Relaxed point defects in PdGe (Pnma)

Each is one defect in a periodic cell, named by the atoms that it adds and removes. Nearby atoms may have rearranged, and its site needn't be the most stable one. Unless it was free, the lattice is the bulk crystal's, which may come from another functional.

One interstitial H atom (Ge16HPd16), relaxed in r2SCAN with the lattice free:
33
Lattice="-5.7922 0 6.2637 -5.8036 7.1638 -0.0105 -23.2145 14.3276 -0.042" pbc="T T T"
Ge -3.989 2.672 0.449
Ge -9.783 6.265 0.433
Ge -15.596 9.858 0.428
Ge -21.415 13.429 0.371
Pd -11.592 8.082 1.14
Pd -17.396 11.612 1.129
Pd -23.196 15.216 1.131
Pd -5.785 4.478 1.162
Pd -2.883 0.886 1.896
Pd -8.687 4.48 1.886
Pd -14.516 8.086 1.865
Pd -20.319 11.609 1.854
H -20.306 13.429 2.451
Ge -12.488 6.265 2.616
Ge -12.689 9.85 2.592
Ge -24.296 17.007 2.571
Ge -30.093 20.593 2.559
Ge -4.697 0.92 3.603
Ge -10.501 4.446 3.593
Ge -16.367 8.087 3.576
Ge -27.974 18.771 3.555
Pd -20.303 13.429 4.249
Pd -31.938 20.593 4.241
Pd -14.525 9.837 4.285
Pd -26.132 17.021 4.264
Pd -11.637 6.265 5.02
Pd -17.438 9.862 5.022
Pd -23.214 13.429 4.993
Pd -29.045 16.996 5.001
Ge -13.425 8.056 5.735
Ge -19.229 11.638 5.724
Ge -25.031 15.218 5.699
Ge -30.834 18.804 5.689

One interstitial Li atom (Ge32LiPd32), relaxed in r2SCAN with the lattice free:
65
Lattice="-5.7965 -7.1771 -6.2667 -5.7965 -7.1771 6.2667 -23.1861 -14.3542 0" pbc="T T T"
Pd -8.713 -9.87 -4.391
Pd -26.082 -20.625 -4.339
Pd -20.279 -17.047 -4.336
Pd -14.489 -13.47 -4.34
Ge -6.9 -8.079 -3.657
Ge -24.294 -18.817 -3.607
Ge -18.461 -15.266 -3.633
Ge -12.685 -11.695 -3.633
Ge -27.919 -20.65 -2.654
Ge -16.326 -13.445 -2.654
Ge -22.119 -17.047 -2.636
Ge -10.516 -9.87 -2.647
Pd -8.725 -8.072 -1.961
Pd -26.126 -18.858 -1.935
Pd -20.305 -15.281 -1.924
Pd -14.526 -11.672 -1.944
Pd -29.024 -22.443 -1.217
Pd -23.202 -18.856 -1.193
Pd -23.202 -15.239 -1.193
Pd -17.412 -15.215 -1.202
Pd -17.431 -11.652 -1.217
Pd -11.625 -11.667 -1.216
Pd -11.625 -8.074 -1.216
Pd -5.819 -4.526 -1.202
Ge -30.82 -24.225 -0.52
Ge -25.018 -20.638 -0.498
Ge -24.894 -17.047 -0.532
Ge -19.199 -17.047 -0.484
Ge -19.229 -13.453 -0.506
Ge -13.425 -13.457 -0.498
Ge -13.439 -9.87 -0.529
Ge -7.636 -6.288 -0.507
Ge -27.18 -22.468 0.472
Ge -21.359 -18.843 0.497
Ge -21.359 -15.252 0.497
Ge -9.778 -11.67 0.466
Ge -15.587 -11.627 0.472
Ge -9.778 -8.071 0.466
Ge -15.607 -15.06 0.6
Ge -4.014 -4.681 0.6
Pd -11.596 -9.87 1.13
Pd -28.989 -24.225 1.199
Pd -23.172 -20.641 1.188
Pd -23.151 -17.047 1.208
Pd -17.411 -17.047 1.247
Pd -11.579 -13.454 1.188
Pd -17.408 -13.387 1.208
Pd -5.815 -6.354 1.208
Pd -20.273 -17.047 1.939
Pd -8.685 -9.87 1.906
Pd -26.054 -20.729 1.967
Pd -14.461 -13.366 1.967
Ge -24.289 -18.839 2.61
Ge -18.482 -15.223 2.633
Ge -12.664 -11.652 2.634
Ge -6.904 -8.101 2.66
Ge -10.617 -9.87 3.454
Ge -27.907 -20.647 3.637
Ge -22.114 -17.047 3.622
Ge -16.314 -13.448 3.637
Pd -26.115 -18.846 4.305
Pd -20.322 -15.246 4.323
Pd -14.509 -11.637 4.342
Pd -8.736 -8.06 4.332
Li -9.929 -9.87 5.687

One interstitial Zn atom (Ge32Pd32Zn), relaxed in r2SCAN with the lattice free:
65
Lattice="-5.7911 -7.2284 -6.2679 -5.7993 -7.2283 6.2755 -23.1808 -14.4566 0.015" pbc="T T T"
Pd -8.709 -9.941 -4.361
Pd -26.093 -20.777 -4.332
Pd -20.277 -17.169 -4.325
Pd -14.503 -13.561 -4.339
Ge -6.902 -8.135 -3.659
Ge -24.293 -18.948 -3.604
Ge -18.46 -15.386 -3.626
Ge -12.699 -11.792 -3.628
Ge -27.929 -20.807 -2.635
Ge -22.117 -17.169 -2.62
Ge -16.339 -13.532 -2.643
Ge -10.519 -9.941 -2.634
Pd -8.729 -8.127 -1.958
Pd -26.109 -19.038 -1.946
Pd -20.31 -15.397 -1.907
Pd -14.535 -11.762 -1.934
Pd -29.028 -22.618 -1.199
Pd -23.197 -19.017 -1.183
Pd -23.197 -15.321 -1.183
Pd -17.427 -15.314 -1.194
Pd -17.437 -11.72 -1.206
Pd -11.631 -11.748 -1.218
Pd -11.631 -8.133 -1.218
Pd -5.837 -4.568 -1.202
Ge -24.799 -17.169 -0.574
Ge -30.824 -24.398 -0.508
Ge -25.017 -20.794 -0.478
Ge -19.236 -17.169 -0.46
Ge -19.236 -13.548 -0.505
Ge -13.426 -13.544 -0.486
Ge -13.456 -9.941 -0.541
Ge -7.646 -6.334 -0.512
Ge -27.182 -22.638 0.496
Ge -21.368 -18.984 0.52
Ge -21.368 -15.354 0.52
Ge -9.785 -11.754 0.467
Ge -15.592 -11.701 0.488
Ge -9.785 -8.127 0.467
Ge -15.637 -15.103 0.66
Ge -4.047 -4.779 0.653
Pd -11.614 -9.941 1.101
Pd -28.991 -24.398 1.224
Pd -23.175 -20.798 1.207
Pd -23.155 -17.169 1.239
Pd -17.431 -13.462 1.224
Pd -11.585 -13.541 1.199
Pd -5.84 -6.42 1.217
Pd -17.457 -17.169 1.283
Pd -8.692 -9.941 1.899
Pd -26.035 -20.898 2.005
Pd -20.293 -17.169 1.957
Pd -14.445 -13.441 1.997
Ge -24.292 -18.975 2.624
Ge -18.499 -15.318 2.647
Ge -12.669 -11.724 2.642
Ge -6.912 -8.162 2.656
Ge -10.643 -9.941 3.408
Ge -27.903 -20.789 3.664
Ge -22.116 -17.169 3.652
Ge -16.313 -13.55 3.656
Pd -26.119 -18.983 4.325
Pd -20.334 -15.348 4.342
Pd -8.727 -8.072 4.314
Pd -14.519 -11.713 4.361
Zn -9.879 -9.941 5.714

One interstitial Fe atom (FeGe32Pd32, net moment 2.1 μB), relaxed in r2SCAN with the lattice free:
65
Lattice="5.8181 7.1703 6.2852 5.8078 7.1703 -6.2759 0.0205 14.3407 25.122" pbc="T T T"
Ge 4.726 6.272 -3.654
Pd 5.77 9.801 -1.191
Ge 1.843 2.648 0.453
Ge 7.63 9.865 0.497
Pd 5.831 8.06 1.192
Pd 2.97 4.402 1.913
Pd 8.723 11.675 1.936
Ge 4.732 6.272 2.621
Ge 4.739 9.877 2.632
Ge 6.876 11.643 3.619
Pd 8.704 13.443 4.325
Pd 2.963 6.272 4.362
Pd 5.793 9.823 5.048
Pd 5.788 13.443 5.056
Ge 3.985 8.086 5.784
Ge 9.794 15.236 5.781
Ge 1.811 6.272 6.749
Ge 7.691 13.443 6.67
Pd 5.814 11.482 7.409
Pd 5.83 8.071 7.474
Pd 2.916 8.04 8.212
Pd 8.789 15.313 8.198
Fe 6.823 13.443 8.818
Ge 4.702 9.833 8.919
Ge 6.957 11.486 9.995
Ge 6.957 15.399 9.995
Pd 2.884 9.855 10.603
Pd 8.72 17.083 10.627
Pd 5.797 13.443 11.368
Pd 5.781 17.084 11.37
Ge 4.008 11.66 12.037
Ge 9.813 18.828 12.065
Ge 1.853 9.897 13.014
Ge 7.64 17.02 13.058
Pd 5.837 11.644 13.739
Pd 5.837 15.241 13.739
Pd 2.939 11.679 14.48
Pd 8.714 18.814 14.487
Ge 10.366 20.613 15.109
Ge 4.751 13.443 15.187
Ge 4.749 17.008 15.193
Ge 6.886 15.242 16.18
Ge 6.886 18.824 16.181
Pd 2.903 13.443 16.892
Pd 8.679 20.613 16.907
Pd 5.804 17.062 17.609
Pd 5.801 20.613 17.628
Ge 4.005 15.227 18.341
Ge 9.826 22.395 18.323
Ge 1.821 13.443 19.307
Ge 7.634 20.613 19.324
Pd 5.824 15.403 19.97
Pd 5.841 18.814 20.035
Pd 2.906 15.241 20.762
Pd 8.757 22.376 20.766
Ge 4.712 17.052 21.48
Ge 6.911 18.851 22.454
Ge 6.911 22.375 22.454
Pd 2.895 17.03 23.164
Pd 8.73 24.143 23.188
Pd 5.801 20.613 23.906
Ge 3.997 18.82 24.618
Ge 9.813 25.969 24.63
Pd 5.852 18.825 26.314
Ge 6.896 22.402 28.742

One interstitial O atom (Ge32OPd32), relaxed in r2SCAN with the lattice free:
65
Lattice="-5.8201 -7.113 -6.3228 -5.8263 -7.113 6.3285 -23.2928 -14.226 0.0114" pbc="T T T"
Pd -14.662 -13.166 -4.561
Pd -26.21 -20.464 -4.382
Pd -20.389 -16.868 -4.401
Pd -8.723 -9.773 -4.349
Ge -24.416 -18.645 -3.685
Ge -12.769 -11.57 -3.69
Ge -6.92 -7.995 -3.673
Ge -18.591 -15.108 -3.64
Ge -28.044 -20.432 -2.676
Ge -22.187 -16.938 -2.658
Ge -16.402 -13.31 -2.688
Ge -10.59 -9.771 -2.687
Pd -26.236 -18.647 -1.97
Pd -14.59 -11.569 -1.976
Pd -8.757 -7.995 -1.977
Pd -20.438 -15.108 -1.95
Pd -14.747 -15.108 -1.584
Pd -11.705 -7.995 -1.256
Pd -29.147 -22.221 -1.223
Pd -23.348 -18.67 -1.228
Pd -23.322 -15.108 -1.184
Pd -17.553 -15.108 -1.23
Pd -17.498 -11.555 -1.223
Pd -11.702 -11.546 -1.234
Pd -5.852 -4.435 -1.229
Ge -30.94 -23.995 -0.503
Ge -25.144 -20.441 -0.515
Ge -25.127 -16.911 -0.453
Ge -19.314 -16.894 -0.509
Ge -19.314 -13.322 -0.509
Ge -13.481 -13.305 -0.458
Ge -13.498 -9.775 -0.521
Ge -7.647 -6.221 -0.515
Ge -27.279 -22.221 0.435
Ge -21.51 -18.585 0.43
Ge -9.864 -11.631 0.425
Ge -9.876 -7.995 0.424
Ge -21.476 -15.108 0.49
Ge -15.618 -11.592 0.464
Ge -3.971 -4.398 0.459
Ge -15.736 -15.108 0.603
Pd -5.76 -6.146 1.142
Pd -29.053 -24.07 1.154
Pd -23.329 -20.48 1.195
Pd -23.292 -16.9 1.222
Pd -17.483 -16.9 1.211
Pd -17.483 -13.316 1.211
Pd -11.646 -13.316 1.216
Pd -11.682 -9.736 1.189
Pd -8.842 -9.937 1.762
Pd -26.216 -20.461 1.927
Pd -20.39 -16.865 1.941
Pd -14.55 -13.33 1.979
Ge -29.722 -22.221 2.643
Ge -18.584 -15.108 2.65
Ge -24.393 -18.694 2.672
Ge -12.746 -11.522 2.667
O -8.192 -7.995 2.7
Ge -22.224 -16.896 3.646
Ge -16.416 -13.331 3.641
Ge -10.582 -9.793 3.635
Ge -28.013 -20.391 3.671
Pd -20.432 -15.108 4.348
Pd -26.236 -18.638 4.366
Pd -14.589 -11.578 4.36

One interstitial P atom (Ge32PPd32), relaxed in r2SCAN with the lattice free:
65
Lattice="-5.7941 7.21 6.3292 5.8124 -7.2095 6.3451 0.037 14.421 25.3498" pbc="T T T"
Pd 0.102 2.393 4.931
Ge -2.499 4.505 5.734
Ge 1.858 -0.905 6.838
Ge -4.021 6.336 6.823
Pd 0.061 0.86 7.556
Pd 2.969 -2.706 8.291
Pd -2.829 4.505 8.311
Ge 4.736 -4.558 8.983
Ge -1.019 2.665 9.075
Ge -4.626 7.933 9.874
Ge 1.056 0.955 9.998
Pd 2.837 -0.761 10.631
Pd -2.866 6.269 10.73
Pd 0.021 2.715 11.547
Pd 0.021 6.295 11.549
Ge -1.771 4.505 12.202
Ge 1.878 2.684 13.202
Ge -3.954 9.863 13.152
Pd 0.054 0.892 13.849
Pd 0.035 4.505 13.94
Pd 3.017 0.839 14.593
Pd -2.845 8.121 14.617
Ge -1.058 6.357 15.312
Ge 4.792 -0.863 15.423
Ge 1.15 4.505 16.306
Ge -4.53 11.716 16.566
Pd 2.947 2.729 17.055
Pd -2.853 9.879 17.084
Pd 0.122 6.615 17.606
Pd 0.043 9.952 17.786
Ge 4.023 0.902 18.501
P -0.278 4.505 18.491
Ge -1.747 8.111 18.506
Ge 1.862 6.359 19.497
Ge -3.916 13.536 19.533
Pd 0.08 8.15 20.231
Pd 0.278 4.508 20.687
Pd 3.04 4.506 20.939
Pd -2.818 11.714 20.916
Ge 4.769 2.701 21.678
Ge -1.048 9.922 21.656
Ge -4.608 15.497 22.55
Ge 1.076 8.055 22.674
Pd 2.96 6.342 23.43
Pd -2.846 13.491 23.382
Pd 0.007 9.933 24.092
Pd 0.008 13.496 24.092
Ge 4.057 4.505 24.841
Ge -1.774 11.715 24.841
Ge 1.811 9.883 25.843
Ge -3.917 17.125 25.841
Pd 0.072 8.118 26.525
Pd 0.056 11.716 26.553
Pd 3.036 8.172 27.269
Pd -2.826 15.311 27.291
Ge 4.765 6.297 28
Ge -1.025 13.52 28.008
Ge -4.686 18.924 28.943
Ge 1.14 11.715 28.989
Pd -2.94 16.981 29.636
Pd 2.966 9.952 29.748
Pd 0.061 13.478 30.46
Ge 4.043 8.109 31.175
Ge -1.729 15.319 31.182
Pd 0.107 11.715 32.877

One interstitial F atom (FGe32Pd32), relaxed in r2SCAN with the lattice free:
65
Lattice="5.8307 7.1301 -6.2632 5.8283 -7.1175 6.2752 -0.0107 14.1956 -25.1357" pbc="T T T"
Pd 2.912 16.837 -27.097
Pd 8.672 17.086 -27.081
Pd 5.792 16.844 -26.366
Ge 3.998 15.058 -25.635
Pd 5.833 15.074 -23.928
Ge 4.75 13.282 -22.488
Ge 10.593 13.324 -22.507
Ge 1.012 11.572 -21.543
Ge 6.961 11.58 -21.546
Pd 2.887 13.324 -20.798
Pd 8.742 13.337 -20.804
Pd 5.905 9.861 -20.076
Pd 5.835 13.324 -20.046
Ge 9.832 11.537 -19.385
Ge 4.011 11.658 -19.33
Ge 4.043 8.722 -18.976
Ge 7.73 9.724 -18.406
Ge 1.721 9.761 -18.339
Pd 5.934 8.079 -17.553
Pd 5.855 11.567 -17.64
Pd 2.897 7.912 -16.922
Pd 8.777 7.942 -16.917
Ge 10.563 9.741 -16.194
Ge 4.747 9.793 -16.112
Ge 6.828 11.448 -15.258
Ge 1.065 7.963 -15.231
Ge 6.944 7.987 -15.174
Pd 2.897 9.728 -14.482
Pd 8.719 9.765 -14.496
Pd 5.801 6.22 -13.77
Pd 5.804 9.74 -13.697
Ge 4.001 7.958 -13.029
Ge 9.829 7.995 -13.042
Ge 1.853 6.188 -12.091
Ge 7.631 6.222 -12.068
Pd 5.832 4.413 -11.408
Pd 5.828 7.971 -11.318
Pd 2.935 4.346 -10.709
Pd 8.783 4.424 -10.664
Ge 4.704 6.112 -9.903
Ge 10.591 6.238 -9.911
Ge 6.973 4.312 -9.01
Pd 2.625 5.923 -8.346
Pd 8.77 6.22 -8.229
Pd 5.991 5.94 -7.583
Pd 5.822 2.623 -7.497
Ge 4.01 4.42 -6.806
Ge 9.819 4.435 -6.742
Ge 1.835 2.642 -5.772
Ge 7.673 2.655 -5.773
Pd 5.869 0.862 -5.098
Pd 5.839 4.412 -5.083
Pd 2.904 0.845 -4.351
Pd 8.781 0.848 -4.339
Ge 4.746 2.615 -3.654
Ge 10.548 2.653 -3.6
Ge 1.08 0.839 -2.615
Ge 6.967 0.878 -2.643
Pd 5.765 -0.913 -1.212
F 9.921 0.238 -1.218
Ge 1.807 -0.888 0.484
Ge 7.624 -0.948 0.464
Pd 5.853 -2.705 1.206
Pd 8.793 -2.678 1.923
Pd 2.919 -2.637 1.918

One interstitial N atom (Ge32NPd32), relaxed in r2SCAN with the lattice free:
65
Lattice="5.8603 6.9705 6.3966 5.8503 6.9705 -6.3875 0.0199 13.941 25.5681" pbc="T T T"
Ge 4.745 6.097 -3.626
Pd 5.861 9.6 -1.224
Ge 1.838 2.556 0.439
Ge 7.735 9.621 0.454
Pd 5.892 7.854 1.191
Pd 2.931 4.3 1.851
Pd 8.766 11.251 2.108
Ge 4.806 6.097 2.692
Ge 4.757 9.515 2.742
Ge 6.918 11.267 3.762
Pd 2.712 6.097 3.953
Pd 8.761 13.068 4.447
Pd 5.824 9.46 5.161
Pd 5.828 13.068 5.167
Ge 9.896 14.825 5.89
N 3.114 6.097 6.034
Ge 4.028 7.76 6.054
Ge 7.676 13.068 6.849
Ge 1.635 6.097 7.176
Pd 5.859 11.279 7.56
Pd 5.904 7.806 7.677
Pd 8.792 14.865 8.247
Pd 2.915 7.914 8.496
Ge 4.774 13.068 9.038
Ge 4.79 9.585 9.129
Ge 6.909 11.299 9.98
Ge 6.909 14.836 9.98
Pd 2.932 9.643 10.836
Pd 8.777 16.44 10.828
Pd 5.803 13.068 11.533
Pd 5.871 16.536 11.56
Ge 4.051 11.336 12.327
Ge 9.878 18.257 12.268
Ge 1.848 9.638 13.223
Ge 7.744 16.515 13.238
Pd 5.881 11.245 14.051
Pd 5.881 14.891 14.051
Pd 8.824 18.275 14.715
Pd 2.987 11.312 14.772
Ge 4.769 13.068 15.526
Ge 4.767 16.62 15.526
Ge 6.998 18.324 16.404
Ge 6.928 14.868 16.546
Pd 2.932 13.068 17.209
Pd 8.85 20.038 17.184
Pd 5.834 16.675 17.945
Pd 6.036 20.038 17.927
Ge 4.028 14.85 18.655
Ge 9.911 21.77 18.724
Ge 1.868 13.068 19.637
Ge 7.769 20.038 19.686
Pd 5.869 14.857 20.345
Pd 5.913 18.329 20.461
Pd 2.974 14.831 21.103
Pd 8.848 21.794 21.168
Ge 4.799 16.551 21.914
Ge 7.005 18.281 22.872
Ge 7.005 21.796 22.872
Pd 2.942 16.493 23.621
Pd 8.787 23.636 23.612
Pd 5.875 20.038 24.338
Ge 4.055 18.281 25.061
Ge 9.899 25.346 25.234
Pd 5.912 18.282 26.76
Ge 7.008 21.753 29.188

One interstitial B atom (BGe32Pd32), relaxed in r2SCAN with the lattice free:
65
Lattice="-5.7782 -7.1966 -6.2649 -5.8003 -7.1966 6.2854 -23.157 -14.3932 0.0409" pbc="T T T"
Pd -25.988 -20.721 -4.309
Pd -20.205 -17.094 -4.281
Pd -14.41 -13.467 -4.329
Pd -8.64 -9.897 -4.348
Ge -24.206 -18.884 -3.59
Ge -18.443 -15.245 -3.617
Ge -12.619 -11.699 -3.586
Ge -6.853 -8.102 -3.636
Ge -27.807 -20.79 -2.662
Ge -16.228 -13.398 -2.682
Ge -22.046 -17.094 -2.605
Ge -10.47 -9.897 -2.607
Pd -26.039 -18.919 -1.903
Pd -20.296 -15.217 -1.917
Pd -14.465 -11.656 -1.907
Pd -8.69 -8.119 -1.928
Pd -5.799 -4.773 -1.251
Pd -28.946 -22.492 -1.15
Pd -23.169 -18.879 -1.184
Pd -23.169 -15.308 -1.184
Pd -17.377 -15.021 -1.231
Pd -17.368 -11.696 -1.171
Pd -11.584 -11.663 -1.143
Pd -11.584 -8.131 -1.143
B -17.43 -17.094 -0.841
Ge -24.959 -20.71 -0.465
Ge -24.988 -17.094 -0.474
Ge -19.44 -17.094 -0.465
Ge -13.381 -13.478 -0.485
Ge -7.622 -6.36 -0.465
Ge -30.739 -24.29 -0.44
Ge -19.201 -13.434 -0.444
Ge -13.378 -9.897 -0.425
Ge -21.355 -18.895 0.528
Ge -21.355 -15.293 0.528
Ge -15.532 -15.27 0.499
Ge -15.525 -11.696 0.536
Ge -9.738 -11.692 0.523
Ge -9.738 -8.103 0.523
Ge -3.954 -4.524 0.478
Ge -27.104 -22.492 0.556
Pd -23.12 -20.686 1.213
Pd -23.152 -17.094 1.235
Pd -11.542 -13.502 1.193
Pd -5.755 -6.325 1.241
Pd -28.902 -24.29 1.254
Pd -17.312 -17.094 1.281
Pd -17.333 -13.469 1.261
Pd -11.548 -9.897 1.3
Pd -8.649 -9.897 1.95
Pd -26.024 -20.675 1.994
Pd -20.227 -17.094 1.975
Pd -14.446 -13.512 1.974
Ge -12.665 -11.746 2.648
Ge -24.232 -18.889 2.67
Ge -18.419 -15.292 2.7
Ge -6.85 -8.107 2.654
Ge -27.888 -20.661 3.696
Ge -22.088 -17.094 3.663
Ge -16.309 -13.527 3.676
Ge -10.453 -9.897 3.674
Pd -14.518 -11.774 4.348
Pd -8.682 -8.072 4.342
Pd -26.069 -18.872 4.378
Pd -20.265 -15.335 4.378

One interstitial C atom (CGe32Pd32), relaxed in r2SCAN with the lattice free:
65
Lattice="5.8436 6.9945 6.3976 5.8384 6.9946 -6.3928 0.0104 13.9891 25.5808" pbc="T T T"
Ge 4.786 6.16 -3.609
Pd 5.787 9.61 -1.313
Ge 7.67 9.651 0.311
C 8.576 11.355 0.398
Ge 1.815 2.595 0.494
Pd 5.894 7.983 1.216
Pd 2.946 4.361 1.932
Pd 8.984 11.355 2.408
Ge 4.789 6.167 2.615
Ge 4.722 9.63 2.757
Ge 6.891 11.355 3.716
Pd 2.936 6.165 4.261
Pd 8.759 13.157 4.53
Pd 5.808 9.575 5.188
Pd 5.808 13.136 5.188
Ge 3.962 7.816 5.91
Ge 9.848 14.908 5.945
Ge 1.832 6.065 6.704
Ge 7.659 13.121 6.892
Pd 5.835 7.839 7.598
Pd 5.846 11.355 7.605
Pd 2.944 7.788 8.335
Pd 8.775 14.916 8.323
Ge 4.72 9.596 9.074
Ge 4.72 13.115 9.074
Ge 6.936 11.355 10.014
Ge 6.932 14.86 10.034
Pd 2.881 9.612 10.794
Pd 8.734 16.597 10.841
Pd 5.792 13.1 11.477
Pd 5.836 16.555 11.603
Ge 3.977 11.355 12.276
Ge 9.853 18.35 12.304
Ge 1.811 9.625 13.232
Ge 7.683 16.575 13.284
Pd 5.685 11.355 14.049
Pd 5.899 14.727 14.007
Pd 8.778 18.35 14.74
Pd 2.869 11.355 14.776
Ge 4.794 16.544 15.406
Ge 4.727 13.081 15.547
Ge 6.956 14.79 16.424
Ge 6.937 18.35 16.428
Pd 2.896 13.108 17.233
Pd 8.724 20.093 17.192
Pd 5.837 16.515 17.888
Pd 5.837 20.185 17.888
Ge 3.967 14.895 18.701
Ge 9.854 21.791 18.736
Ge 7.655 20.08 19.63
Ge 1.844 13.131 19.677
Pd 5.841 14.871 20.388
Pd 5.905 18.35 20.461
Pd 2.949 14.923 21.126
Pd 8.78 21.784 21.113
Ge 4.797 16.551 21.972
Ge 6.937 21.84 22.825
Ge 6.922 18.35 22.921
Pd 8.784 23.54 23.449
Pd 2.926 16.548 23.714
Pd 5.841 20.145 24.393
Ge 10.101 25.344 24.823
Ge 4.032 18.35 25.112
Pd 5.882 18.35 26.786
Ge 6.961 21.91 29.214
